Relaxed structures from a DFT study of interstitial C at the coincidence interface of tetragonal WSi2(110) with N-terminated TiN(111)

They can include metastable forms and reference structures, such as a clean host or a free molecule. Learned potentials proposed many of the starting structures, and made any amorphous part.

A periodic cell (CSi54W27), relaxed in r2SCAN:
82
Lattice="9.6348 0 0 0 9.6348 0 4.8174 4.8174 11.7056" pbc="T T T"
Si 2.968 3.268 1.09
Si 6.155 3.279 1.111
Si 9.423 3.292 1.13
Si 2.968 6.491 1.091
Si 6.155 6.479 1.111
Si 9.422 6.467 1.13
Si 2.963 9.697 1.091
Si 6.229 9.697 1.121
Si 9.441 9.697 1.191
W 1.379 1.677 2.4
W 4.578 1.662 2.375
W 7.817 1.698 2.43
W 1.371 4.879 2.395
W 4.561 4.88 2.388
W 7.776 4.879 2.384
W 1.379 8.082 2.4
W 4.579 8.096 2.375
W 7.817 8.061 2.43
Si 2.974 3.27 3.677
Si 6.171 3.275 3.678
Si 9.39 3.284 3.69
Si 2.974 6.49 3.677
Si 6.171 6.484 3.678
Si 9.39 6.475 3.69
Si 2.971 9.697 3.676
Si 6.198 9.697 3.684
Si 9.394 9.697 3.705
Si 4.564 4.879 4.992
Si 7.769 4.879 4.995
Si 10.989 4.879 4.988
Si 4.57 8.094 4.99
Si 7.775 8.09 5.002
Si 10.992 8.092 4.999
Si 4.57 11.299 4.989
Si 7.775 11.303 5.002
Si 10.992 11.301 4.999
W 2.958 3.268 6.279
W 6.162 3.269 6.281
W 9.362 3.262 6.268
W 2.959 6.491 6.279
W 6.162 6.491 6.281
W 9.362 6.496 6.268
W 2.961 9.697 6.286
W 6.159 9.697 6.289
W 9.385 9.697 6.292
Si 10.963 4.88 7.509
Si 4.554 4.88 7.562
Si 7.758 4.88 7.56
Si 4.561 8.094 7.569
Si 7.759 8.094 7.569
Si 10.973 8.096 7.566
Si 4.56 11.3 7.569
Si 7.759 11.3 7.569
Si 10.973 11.298 7.566
Si 6.144 6.484 8.891
Si 9.337 6.518 8.858
Si 12.563 6.521 8.853
Si 6.172 9.697 8.899
Si 9.367 9.697 8.898
Si 12.582 9.697 8.896
Si 6.144 12.91 8.891
Si 9.337 12.875 8.859
Si 12.564 12.873 8.854
W 10.837 4.88 9.998
W 4.517 4.88 10.146
W 7.722 4.879 10.177
W 4.557 8.091 10.195
W 7.767 8.092 10.183
W 10.986 8.09 10.195
W 4.555 11.303 10.195
W 7.767 11.301 10.183
W 10.985 11.303 10.195
C 12.321 4.879 11.354
Si 6.156 6.485 11.481
Si 9.377 6.465 11.459
Si 6.174 9.697 11.479
Si 9.372 9.697 11.478
Si 12.588 9.697 11.486
Si 6.156 12.909 11.481
Si 9.377 12.929 11.458
Si 12.637 6.67 11.579
Si 12.636 12.723 11.579

A periodic cell (CSi54W27), relaxed in r2SCAN:
82
Lattice="9.6348 0 0 0 9.6348 0 4.8174 4.8174 11.7056" pbc="T T T"
W 3.232 0.019 0.01
W 6.427 0.016 0.01
W 0.011 0.29 0.009
W 0.012 3.217 0.01
W 3.255 3.219 0.01
W 6.404 3.216 0.009
W 0.012 6.144 0.01
W 3.231 6.418 0.009
W 6.426 6.415 0.01
C 0.012 8.034 0.01
Si 4.829 1.616 1.313
Si 1.666 1.665 1.327
Si 7.992 1.666 1.327
Si 1.666 4.768 1.327
Si 4.829 4.818 1.313
Si 7.992 4.77 1.327
Si 1.692 8.033 1.308
Si 4.829 8.034 1.303
Si 7.965 8.035 1.308
Si 3.246 3.217 2.645
Si 6.412 3.217 2.645
Si 9.646 3.217 2.637
Si 3.23 6.41 2.631
Si 6.427 6.41 2.631
Si 9.646 6.355 2.637
Si 3.23 9.659 2.631
Si 6.427 9.659 2.631
Si 9.646 9.714 2.637
W 1.631 1.622 3.927
W 8.027 1.622 3.927
W 1.631 4.812 3.927
W 4.829 4.823 3.927
W 8.027 4.812 3.927
W 1.598 8.034 3.869
W 4.829 8.034 3.909
W 8.06 8.034 3.869
W 4.829 11.246 3.927
Si 3.23 3.217 5.224
Si 6.429 3.217 5.224
Si 9.647 3.217 5.211
Si 3.219 6.434 5.197
Si 6.439 6.434 5.197
Si 9.646 6.418 5.193
Si 3.219 9.635 5.197
Si 6.439 9.635 5.197
Si 9.647 9.65 5.193
Si 4.829 4.833 6.532
Si 8.036 4.818 6.528
Si 11.257 4.817 6.528
Si 4.829 8.034 6.514
Si 8.047 8.034 6.501
Si 11.246 8.034 6.501
Si 4.829 11.236 6.532
Si 8.036 11.251 6.528
Si 11.256 11.251 6.528
W 9.647 3.217 7.816
W 3.209 6.439 7.798
W 6.449 6.44 7.798
W 9.647 6.429 7.798
W 3.209 9.63 7.798
W 6.449 9.629 7.798
W 9.647 9.64 7.798
W 3.243 12.852 7.856
W 6.416 12.852 7.856
Si 8.048 4.841 9.095
Si 11.245 4.842 9.095
Si 4.829 4.897 9.088
Si 4.83 8.034 9.088
Si 8.064 8.035 9.08
Si 11.23 8.034 9.08
Si 4.829 11.172 9.089
Si 8.049 11.228 9.095
Si 11.245 11.228 9.095
Si 9.646 6.434 10.412
Si 6.484 6.482 10.398
Si 12.809 6.483 10.398
Si 6.484 9.586 10.399
Si 9.647 9.636 10.412
Si 12.809 9.587 10.398
Si 6.51 12.851 10.417
Si 9.647 12.852 10.422
Si 12.783 12.853 10.417

A periodic cell (CSi54W27), relaxed in r2SCAN:
82
Lattice="9.6348 0 0 0 9.6348 0 4.8174 4.8174 11.7056" pbc="T T T"
W 9.591 -0.001 -0.001
W 6.386 9.633 0.03
W 3.071 9.634 0.178
Si 1.571 1.638 1.318
Si 4.797 1.64 1.323
Si 8.013 1.604 1.286
Si 1.601 4.816 1.278
Si 4.817 4.816 1.28
Si 8.041 4.816 1.278
Si 1.571 7.995 1.318
Si 4.798 7.993 1.323
Si 8.013 8.029 1.285
Si 3.208 3.215 2.61
Si 6.43 3.213 2.607
Si 9.628 3.214 2.608
Si 3.208 6.417 2.611
Si 6.43 6.419 2.607
Si 9.628 6.419 2.607
Si 6.424 9.633 2.614
Si 9.628 9.634 2.616
Si 3.197 9.633 2.667
W 4.827 1.61 3.897
W 8.031 1.61 3.895
W 11.231 1.616 3.908
W 1.619 4.816 3.885
W 4.83 4.816 3.89
W 8.028 4.816 3.887
W 4.827 8.022 3.897
W 8.031 8.023 3.895
W 11.231 8.017 3.908
Si 3.226 3.211 5.177
Si 6.439 3.213 5.187
Si 9.644 3.21 5.174
Si 3.226 6.421 5.177
Si 6.439 6.419 5.187
Si 9.644 6.423 5.174
Si 3.223 9.634 5.188
Si 6.433 9.634 5.184
Si 9.638 9.634 5.182
Si 4.84 4.816 6.501
Si 8.068 4.816 6.493
Si 11.263 4.816 6.472
Si 4.844 8.024 6.499
Si 8.04 8.029 6.499
Si 11.259 8.038 6.486
Si 4.844 11.243 6.499
Si 8.041 11.238 6.499
Si 11.26 11.229 6.486
W 9.686 6.452 7.746
W 9.686 12.815 7.746
W 3.248 3.201 7.777
W 6.448 3.216 7.801
W 3.248 6.431 7.777
W 6.447 6.416 7.802
W 3.24 9.633 7.781
W 6.43 9.634 7.788
W 9.646 9.634 7.792
Si 11.309 4.816 8.985
Si 11.291 8.046 9.047
Si 11.291 11.221 9.047
Si 4.831 4.816 9.085
Si 8.097 4.816 9.056
Si 4.837 8.022 9.086
Si 8.024 8.034 9.065
Si 4.837 11.245 9.086
Si 8.024 11.233 9.065
Si 9.688 6.607 10.303
Si 9.687 12.659 10.303
Si 6.429 6.401 10.423
Si 12.842 6.422 10.401
Si 6.424 9.633 10.404
Si 9.64 9.633 10.396
Si 12.86 9.633 10.403
Si 12.842 12.845 10.401
Si 6.429 12.866 10.423
C 9.373 4.816 10.526
W 4.818 8.029 11.699
W 8.038 8.027 11.688
W 11.243 8.027 11.687
W 4.818 11.238 11.699
W 8.036 11.24 11.687
W 11.242 11.24 11.687

A periodic cell (CSi54W27), relaxed in r2SCAN:
82
Lattice="9.6348 0 0 0 9.6348 0 4.8174 4.8174 11.7056" pbc="T T T"
Si 4.587 1.366 0.428
Si 7.815 1.392 0.447
Si 4.541 4.548 0.43
Si 1.359 4.594 0.428
Si 7.777 4.577 0.439
Si 1.385 7.822 0.447
Si 4.57 7.784 0.439
Si 1.421 1.428 0.473
Si 7.548 7.557 0.649
Si 9.421 9.428 1.736
Si 2.976 2.982 1.755
Si 6.186 2.965 1.751
Si 9.396 2.989 1.752
Si 6.08 6.087 1.787
Si 2.958 6.192 1.752
Si 9.418 6.199 1.751
Si 2.983 9.402 1.752
Si 6.192 9.425 1.751
W 4.577 1.371 3.04
W 7.79 1.384 3.048
W 1.365 4.584 3.04
W 7.782 4.585 3.039
W 1.377 7.797 3.047
W 4.578 7.789 3.04
W 7.787 7.795 3.037
W 1.377 1.384 3.05
W 4.556 4.563 3.055
Si 2.966 2.973 4.329
Si 6.184 2.976 4.331
Si 9.395 2.981 4.328
Si 2.969 6.191 4.331
Si 6.18 6.187 4.334
Si 9.399 6.188 4.326
Si 2.974 9.402 4.328
Si 6.181 9.406 4.326
Si 9.398 9.405 4.318
Si 7.792 4.585 5.644
Si 10.999 4.589 5.647
Si 4.578 7.799 5.644
Si 7.783 7.79 5.643
Si 11.002 7.794 5.641
Si 4.582 11.005 5.646
Si 7.787 11.008 5.641
Si 10.998 11.004 5.638
Si 4.581 4.587 5.654
W 2.97 2.977 6.936
W 6.195 2.979 6.924
W 9.395 2.971 6.933
W 2.973 6.202 6.925
W 6.195 6.201 6.922
W 9.394 6.189 6.932
W 2.965 9.402 6.933
W 6.182 9.401 6.932
W 9.373 9.381 6.917
Si 4.603 4.61 8.236
Si 7.8 4.585 8.22
Si 11.01 4.607 8.222
Si 4.578 7.807 8.22
Si 7.793 7.8 8.217
Si 11.003 7.782 8.22
Si 10.898 10.905 8.185
Si 4.601 11.016 8.222
Si 7.775 11.01 8.221
Si 12.367 12.372 9.324
Si 6.239 6.246 9.499
Si 9.405 6.183 9.544
Si 12.632 6.209 9.525
Si 6.176 9.411 9.544
Si 9.359 9.365 9.542
Si 12.594 9.394 9.533
Si 6.203 12.639 9.525
Si 9.387 12.601 9.533
W 7.836 4.581 10.839
W 11.029 4.576 10.839
W 4.767 4.774 10.838
W 4.575 7.843 10.839
W 7.797 7.804 10.839
W 11.006 7.768 10.838
W 10.898 10.905 10.839
W 4.569 11.036 10.838
W 7.761 11.012 10.839
C 12.997 13.004 10.839

A periodic cell (CN36Si52Ti27W26), relaxed in r2SCAN with the first 30 atoms held:
142
Lattice="9.0291 0 0 4.4596 7.8509 0 0.211 0.8546 23.8092" pbc="T T T"
Ti 1.488 0.871 19.346
Ti 7.527 0.857 19.289
Ti 6.018 3.502 19.304
Ti 9.008 3.496 19.255
Ti 4.458 6.132 19.273
Ti 7.488 6.1 19.286
Ti 10.525 6.139 19.298
Ti 4.536 0.872 19.383
Ti 3.003 3.52 19.427
N 1.38 2.684 20.333
N 7.472 7.735 20.333
N 4.603 2.68 20.39
N 3.004 5.223 20.354
N 8.992 5.24 20.44
N 4.514 7.879 20.362
N 10.48 7.886 20.368
N 7.53 2.649 20.507
N 6.009 5.255 20.503
W 7.517 4.397 21.996
Si 5.136 3.008 22.128
Si 9.947 2.996 22.067
Si 9.708 5.662 22.109
Si 7.502 7.181 22.072
Si 7.518 1.8 22.158
Si 5.261 5.669 22.156
W 2.986 4.462 22.406
W 5.163 8.274 22.364
W 9.798 8.267 22.392
Si 12.005 7.001 22.517
Si 2.984 1.752 22.559
Si 8.39 4.162 0.605
Si 6.184 0.266 0.747
W 8.428 1.567 0.729
Si 1.64 2.892 0.745
Si 6.194 2.884 0.664
W 6.152 5.476 0.728
Si 8.412 6.772 0.739
Si 1.657 0.243 0.814
W 3.939 1.571 0.8
Si 3.912 4.169 0.752
W 10.652 5.481 0.808
Si 3.899 6.803 0.787
Si 2.822 0.918 3.023
Si 7.335 0.922 2.989
Si 5.056 2.218 3.025
Si 9.553 2.216 3.001
W 2.788 3.519 3.027
W 7.302 3.526 2.999
Si 5.052 4.836 2.986
Si 9.549 4.831 3.014
Si 7.276 6.127 2.99
Si 11.778 6.129 3.015
W 5.016 7.448 3.03
W 9.53 7.455 3.025
Si 1.685 0.255 5.28
Si 6.199 0.252 5.273
W 3.939 1.569 5.288
W 8.449 1.57 5.276
Si 1.678 2.874 5.292
Si 6.197 2.876 5.263
Si 3.905 4.171 5.284
Si 8.426 4.17 5.27
W 6.171 5.48 5.27
W 10.683 5.483 5.283
Si 3.902 6.799 5.282
Si 8.429 6.806 5.266
Si 7.335 0.905 7.548
W 7.323 3.511 7.546
Si 5.04 4.837 7.513
Si 7.304 6.173 7.478
W 9.548 7.447 7.537
W 5.018 7.476 7.504
Si 2.822 0.917 7.591
Si 5.058 2.214 7.563
Si 9.587 2.218 7.569
W 2.794 3.523 7.589
Si 9.583 4.839 7.554
Si 11.8 6.132 7.581
W 6.151 5.551 9.599
Si 8.361 4.294 9.736
W 3.979 1.534 9.834
W 8.498 1.461 9.775
Si 3.974 4.201 9.842
Si 3.95 6.8 9.795
Si 8.399 6.836 9.792
Si 6.145 8.05 9.849
Si 10.691 8.062 9.814
Si 6.23 2.796 9.85
W 10.635 5.489 9.884
Si 1.715 2.761 9.97
C 7.018 4.004 11.097
Si 5.515 4.778 11.828
W 9.183 3.518 11.995
W 3.014 3.605 12.111
Si 8.214 1.118 12.156
Si 4.341 0.882 12.265
Si 10.429 6.112 12.259
N 10.256 7.78 12.979
N 4.466 2.438 13.244
N 7.658 2.458 13.243
N 9.101 5.279 13.197
N 11.841 5.381 13.21
N 1.516 2.603 13.28
N 4.39 7.929 13.316
N 7.562 7.936 13.293
N 5.951 5.279 13.399
Ti 6.021 7.072 14.24
Ti 7.546 4.316 14.255
Ti 2.916 1.801 14.447
Ti 6.02 1.798 14.441
Ti 4.428 4.339 14.382
Ti 10.52 4.343 14.49
Ti 12.05 6.944 14.461
Ti 8.927 6.951 14.493
Ti 9.095 1.762 14.579
N 4.528 0.876 15.646
N 7.507 0.872 15.63
N 6.007 3.49 15.579
N 8.977 3.534 15.646
N 4.458 6.127 15.6
N 7.464 6.107 15.586
N 1.536 0.842 15.662
N 3.016 3.51 15.675
N 10.5 6.13 15.666
Ti 7.509 2.624 16.844
Ti 6.005 5.245 16.772
Ti 8.979 5.241 16.822
Ti 1.522 2.629 16.878
Ti 4.497 2.612 16.87
Ti 2.954 5.244 16.877
Ti 4.454 7.871 16.872
Ti 7.475 7.88 16.857
Ti 10.514 7.863 16.877
N 5.986 6.968 18.04
N 3.018 1.758 18.109
N 6.018 1.766 18.071
N 9.023 1.759 18.068
N 4.502 4.37 18.059
N 7.479 4.378 18.052
N 10.509 4.376 18.073
N 8.983 6.981 18.057
N 12.001 6.984 18.101

A periodic cell (CN36Si52Ti27W26), relaxed in r2SCAN with the first 30 atoms held:
142
Lattice="9.0291 0 0 4.4596 7.8509 0 0.211 0.8546 23.8092" pbc="T T T"
Ti 1.488 0.871 19.346
Ti 7.527 0.857 19.289
Ti 6.018 3.502 19.304
Ti 9.008 3.496 19.255
Ti 4.458 6.132 19.273
Ti 7.488 6.1 19.286
Ti 10.525 6.139 19.298
Ti 4.536 0.872 19.383
Ti 3.003 3.52 19.427
N 1.38 2.684 20.333
N 7.472 7.735 20.333
N 4.603 2.68 20.39
N 3.004 5.223 20.354
N 8.992 5.24 20.44
N 4.514 7.879 20.362
N 10.48 7.886 20.368
N 7.53 2.649 20.507
N 6.009 5.255 20.503
W 7.517 4.397 21.996
Si 5.136 3.008 22.128
Si 9.947 2.996 22.067
Si 9.708 5.662 22.109
Si 7.502 7.181 22.072
Si 7.518 1.8 22.158
Si 5.261 5.669 22.156
W 2.986 4.462 22.406
W 5.163 8.274 22.364
W 9.798 8.267 22.392
Si 12.005 7.001 22.517
Si 2.984 1.752 22.559
Si 8.386 4.155 0.601
Si 6.18 0.259 0.747
W 8.424 1.56 0.728
Si 1.636 2.884 0.743
Si 6.19 2.875 0.663
W 6.149 5.468 0.727
Si 8.408 6.764 0.736
Si 1.654 0.236 0.813
W 3.934 1.563 0.8
Si 3.909 4.162 0.752
W 10.648 5.474 0.806
Si 3.895 6.796 0.786
Si 2.815 0.902 3.023
Si 7.328 0.907 2.988
Si 5.049 2.203 3.02
Si 9.545 2.201 2.999
W 2.781 3.503 3.024
W 7.294 3.511 3.001
Si 5.044 4.822 2.983
Si 9.542 4.815 3.007
Si 7.269 6.113 2.989
Si 11.771 6.114 3.016
W 5.009 7.433 3.024
W 9.523 7.44 3.022
Si 1.675 0.232 5.277
Si 6.189 0.229 5.271
W 3.929 1.543 5.287
W 8.446 1.535 5.274
Si 1.666 2.85 5.287
Si 6.187 2.853 5.262
Si 3.895 4.144 5.275
Si 8.416 4.147 5.27
W 6.154 5.47 5.263
W 10.671 5.46 5.277
Si 3.896 6.778 5.278
Si 8.422 6.78 5.264
W 7.317 3.479 7.501
Si 5.037 4.792 7.5
Si 7.307 6.114 7.479
Si 11.78 6.088 7.529
W 5.011 7.431 7.537
W 9.542 7.415 7.543
Si 2.821 0.887 7.561
Si 7.326 0.89 7.55
Si 5.057 2.178 7.577
Si 9.569 2.186 7.583
W 2.781 3.492 7.571
Si 9.561 4.795 7.585
W 6.18 5.421 9.59
Si 3.819 6.791 9.727
W 3.941 1.496 9.838
W 8.43 1.618 9.779
Si 6.207 2.845 9.825
Si 3.966 4.115 9.815
Si 8.351 4.218 9.802
Si 8.42 6.754 9.793
Si 6.183 8 9.837
Si 10.65 8.104 9.824
W 10.647 5.474 9.879
Si 1.715 2.798 9.967
C 5.2 6.704 11.073
Si 5.299 5.016 11.833
Si 13.493 8.198 11.754
W 9.184 3.433 12.1
W 3.027 3.654 12.113
Si 4.341 0.891 12.285
Si 10.422 6.133 12.26
N 10.231 7.783 12.995
N 4.475 2.466 13.223
N 7.631 2.693 13.242
N 9.113 5.25 13.177
N 11.827 5.421 13.23
N 1.53 2.593 13.253
N 7.558 7.946 13.311
N 5.999 5.238 13.377
N 4.435 7.935 13.414
Ti 6.174 1.91 14.298
Ti 7.54 4.419 14.302
Ti 6.067 7.05 14.349
Ti 4.439 4.346 14.387
Ti 2.937 1.798 14.464
Ti 9.079 1.804 14.467
Ti 10.543 4.359 14.507
Ti 8.936 6.993 14.507
Ti 12.036 6.977 14.462
N 7.503 0.911 15.602
N 6.014 3.505 15.586
N 4.462 6.133 15.606
N 7.474 6.129 15.619
N 1.519 0.873 15.668
N 4.519 0.886 15.651
N 3.028 3.519 15.675
N 9.005 3.542 15.667
N 10.506 6.149 15.669
Ti 7.51 2.63 16.841
Ti 6.007 5.257 16.791
Ti 8.981 5.28 16.835
Ti 1.54 2.637 16.881
Ti 4.489 2.616 16.865
Ti 2.955 5.243 16.868
Ti 4.453 7.906 16.852
Ti 7.467 7.862 16.878
Ti 10.502 7.89 16.873
N 5.975 6.979 18.046
N 3.018 1.767 18.108
N 6.024 1.774 18.067
N 9.021 1.768 18.063
N 4.506 4.373 18.059
N 7.482 4.384 18.056
N 10.514 4.381 18.074
N 8.987 6.995 18.066
N 12.002 6.998 18.089

A periodic cell (N36Si52Ti27W26), relaxed in r2SCAN with the first 30 atoms held:
141
Lattice="9.0291 0 0 4.4596 7.8509 0 0.211 0.8546 23.8092" pbc="T T T"
Ti 1.488 0.871 19.346
Ti 7.527 0.857 19.289
Ti 6.018 3.502 19.304
Ti 9.008 3.496 19.255
Ti 4.458 6.132 19.273
Ti 7.488 6.1 19.286
Ti 10.525 6.139 19.298
Ti 4.536 0.872 19.383
Ti 3.003 3.52 19.427
N 1.38 2.684 20.333
N 7.472 7.735 20.333
N 4.603 2.68 20.39
N 3.004 5.223 20.354
N 8.992 5.24 20.44
N 4.514 7.879 20.362
N 10.48 7.886 20.368
N 7.53 2.649 20.507
N 6.009 5.255 20.503
W 7.517 4.397 21.996
Si 5.136 3.008 22.128
Si 9.947 2.996 22.067
Si 9.708 5.662 22.109
Si 7.502 7.181 22.072
Si 7.518 1.8 22.158
Si 5.261 5.669 22.156
W 2.986 4.462 22.406
W 5.163 8.274 22.364
W 9.798 8.267 22.392
Si 12.005 7.001 22.517
Si 2.984 1.752 22.559
Si 8.382 4.168 0.612
W 8.419 1.574 0.739
Si 6.186 2.89 0.678
W 6.144 5.482 0.74
Si 8.404 6.778 0.747
Si 1.648 0.25 0.823
Si 6.175 0.272 0.755
W 3.928 1.577 0.811
Si 10.662 2.898 0.751
Si 3.903 4.175 0.76
W 10.645 5.488 0.817
Si 3.891 6.811 0.795
Si 2.805 0.928 3.04
Si 7.321 0.932 3.005
Si 5.039 2.228 3.038
Si 9.536 2.226 3.014
W 2.773 3.53 3.043
W 7.287 3.536 3.021
Si 5.037 4.849 3.002
Si 9.535 4.843 3.026
Si 7.259 6.139 3.009
Si 11.764 6.141 3.034
W 5 7.46 3.044
W 9.514 7.466 3.041
Si 1.657 0.268 5.313
Si 6.175 0.267 5.292
W 3.914 1.581 5.309
W 8.433 1.574 5.303
Si 1.653 2.89 5.308
Si 6.173 2.894 5.285
Si 3.883 4.188 5.3
Si 8.403 4.187 5.295
W 6.143 5.509 5.295
W 10.661 5.501 5.304
Si 3.887 6.817 5.316
Si 8.406 6.819 5.285
W 7.29 3.546 7.549
Si 7.288 6.181 7.52
Si 2.802 0.944 7.604
Si 7.302 0.933 7.566
Si 5.042 2.236 7.592
Si 9.549 2.242 7.607
W 2.763 3.545 7.586
Si 9.538 4.848 7.603
Si 5.017 4.856 7.551
Si 11.764 6.151 7.591
W 4.993 7.489 7.62
W 9.52 7.465 7.557
W 6.127 5.519 9.662
W 3.959 1.562 9.845
W 8.425 1.641 9.789
Si 3.924 4.183 9.831
Si 8.316 4.287 9.835
Si 8.403 6.812 9.841
Si 10.639 8.14 9.807
Si 1.714 2.842 9.947
Si 6.205 2.881 9.859
W 10.618 5.508 9.89
Si 3.812 6.795 9.864
Si 6.236 8.086 9.917
Si 4.631 8.158 11.666
Si 5.307 4.925 11.804
W 9.167 3.398 12.077
W 3.022 3.628 12.117
Si 4.354 0.877 12.277
Si 10.422 6.13 12.266
N 10.247 7.775 12.998
N 4.479 2.444 13.223
N 1.528 2.557 13.233
N 7.63 2.678 13.236
N 9.115 5.232 13.177
N 11.83 5.394 13.217
N 5.981 5.241 13.331
N 4.508 7.836 13.311
N 7.577 7.926 13.305
Ti 6.173 1.88 14.296
Ti 7.534 4.406 14.302
Ti 6.084 7.029 14.336
Ti 2.938 1.782 14.45
Ti 9.079 1.764 14.422
Ti 4.436 4.329 14.361
Ti 12.052 6.955 14.44
Ti 10.534 4.331 14.487
Ti 8.944 6.969 14.5
N 4.528 0.873 15.648
N 7.52 0.886 15.575
N 6.017 3.493 15.572
N 9.007 3.514 15.65
N 4.469 6.115 15.594
N 7.482 6.109 15.613
N 1.522 0.857 15.652
N 3.029 3.504 15.665
N 10.516 6.131 15.658
Ti 7.52 2.607 16.821
Ti 6.012 5.244 16.783
Ti 8.987 5.266 16.826
Ti 4.458 7.89 16.841
Ti 1.54 2.619 16.873
Ti 4.497 2.607 16.859
Ti 2.961 5.229 16.861
Ti 7.475 7.842 16.869
Ti 10.515 7.878 16.86
N 7.487 4.374 18.048
N 5.978 6.971 18.042
N 3.021 1.759 18.101
N 6.029 1.765 18.062
N 9.025 1.758 18.056
N 4.508 4.365 18.055
N 10.517 4.37 18.067
N 8.993 6.984 18.06
N 12.005 6.991 18.085

A periodic cell (CN36Si52Ti27W26), relaxed in r2SCAN with the first 30 atoms held:
142
Lattice="9.0291 0 0 4.4596 7.8509 0 0.211 0.8546 23.8092" pbc="T T T"
Ti 1.488 0.871 19.346
Ti 7.527 0.857 19.289
Ti 6.018 3.502 19.304
Ti 9.008 3.496 19.255
Ti 4.458 6.132 19.273
Ti 7.488 6.1 19.286
Ti 10.525 6.139 19.298
Ti 4.536 0.872 19.383
Ti 3.003 3.52 19.427
N 1.38 2.684 20.333
N 7.472 7.735 20.333
N 4.603 2.68 20.39
N 3.004 5.223 20.354
N 8.992 5.24 20.44
N 4.514 7.879 20.362
N 10.48 7.886 20.368
N 7.53 2.649 20.507
N 6.009 5.255 20.503
W 7.517 4.397 21.996
Si 5.136 3.008 22.128
Si 9.947 2.996 22.067
Si 9.708 5.662 22.109
Si 7.502 7.181 22.072
Si 7.518 1.8 22.158
Si 5.261 5.669 22.156
W 2.986 4.462 22.406
W 5.163 8.274 22.364
W 9.798 8.267 22.392
Si 12.005 7.001 22.517
Si 2.984 1.752 22.559
Si 8.374 4.16 0.601
Si 6.168 0.264 0.747
W 8.412 1.565 0.729
Si 6.178 2.881 0.662
Si 10.654 2.889 0.738
W 6.136 5.475 0.73
Si 8.397 6.771 0.735
Si 1.641 0.241 0.811
W 3.923 1.569 0.804
Si 3.897 4.168 0.75
W 10.636 5.479 0.806
Si 3.884 6.803 0.785
Si 2.794 0.914 3.019
Si 7.306 0.919 2.986
Si 5.027 2.214 3.022
Si 9.52 2.211 2.992
W 2.758 3.515 3.024
W 7.272 3.521 3.002
Si 5.024 4.833 2.981
Si 9.519 4.828 3.004
Si 7.247 6.124 2.988
Si 11.746 6.124 3.013
W 4.986 7.446 3.029
W 9.5 7.451 3.027
Si 1.641 0.248 5.279
Si 6.152 0.243 5.268
W 3.896 1.564 5.292
W 8.405 1.565 5.282
Si 1.629 2.866 5.261
Si 6.158 2.872 5.266
Si 3.861 4.163 5.268
Si 8.381 4.166 5.27
W 6.13 5.478 5.267
W 10.638 5.472 5.286
Si 3.863 6.796 5.27
Si 8.388 6.796 5.262
Si 7.286 0.894 7.537
Si 4.999 4.825 7.474
Si 11.733 6.136 7.541
Si 7.257 6.153 7.498
W 9.493 7.43 7.537
W 4.972 7.461 7.52
Si 2.773 0.906 7.576
Si 5.009 2.193 7.566
Si 9.535 2.212 7.563
W 2.734 3.51 7.558
W 7.267 3.506 7.569
Si 9.507 4.819 7.596
Si 3.734 4.392 9.611
W 6.049 5.502 9.619
W 3.952 1.513 9.826
W 8.449 1.481 9.79
Si 6.285 2.648 9.777
Si 3.872 6.835 9.798
Si 8.317 6.812 9.803
Si 6.118 8.038 9.806
Si 10.611 8.024 9.801
Si 8.263 4.289 9.878
W 10.572 5.511 9.88
Si 1.69 2.763 9.983
C 4.974 3.534 10.713
Si 5.309 5.096 11.857
W 9.359 3.518 12.015
W 3.218 3.627 12.067
Si 8.236 1.185 12.164
Si 4.356 0.859 12.289
Si 10.448 6.101 12.285
N 10.277 7.776 12.982
N 4.513 2.424 13.249
N 7.662 2.546 13.189
N 9.121 5.264 13.206
N 1.612 2.664 13.278
N 11.816 5.405 13.276
N 7.58 7.936 13.303
N 4.402 7.957 13.298
N 6.041 5.248 13.364
Ti 7.585 4.321 14.232
Ti 6.049 7.086 14.294
Ti 4.461 4.344 14.368
Ti 2.956 1.81 14.463
Ti 6.043 1.799 14.457
Ti 9.137 1.797 14.542
Ti 10.562 4.37 14.536
Ti 8.949 6.964 14.511
Ti 12.083 6.982 14.466
N 7.536 0.891 15.626
N 6.029 3.498 15.58
N 9.007 3.539 15.646
N 4.485 6.133 15.586
N 7.483 6.109 15.591
N 1.553 0.854 15.667
N 4.55 0.884 15.651
N 3.054 3.517 15.681
N 10.518 6.146 15.679
Ti 7.527 2.632 16.841
Ti 8.976 5.247 16.838
Ti 6.022 5.255 16.774
Ti 1.544 2.63 16.878
Ti 4.513 2.617 16.87
Ti 2.973 5.247 16.872
Ti 4.464 7.885 16.861
Ti 7.5 7.883 16.861
Ti 10.525 7.868 16.888
N 5.992 6.973 18.037
N 3.026 1.764 18.112
N 6.029 1.768 18.073
N 9.032 1.765 18.066
N 4.515 4.373 18.062
N 7.484 4.379 18.057
N 10.518 4.378 18.073
N 8.992 6.987 18.061
N 12.015 6.991 18.101
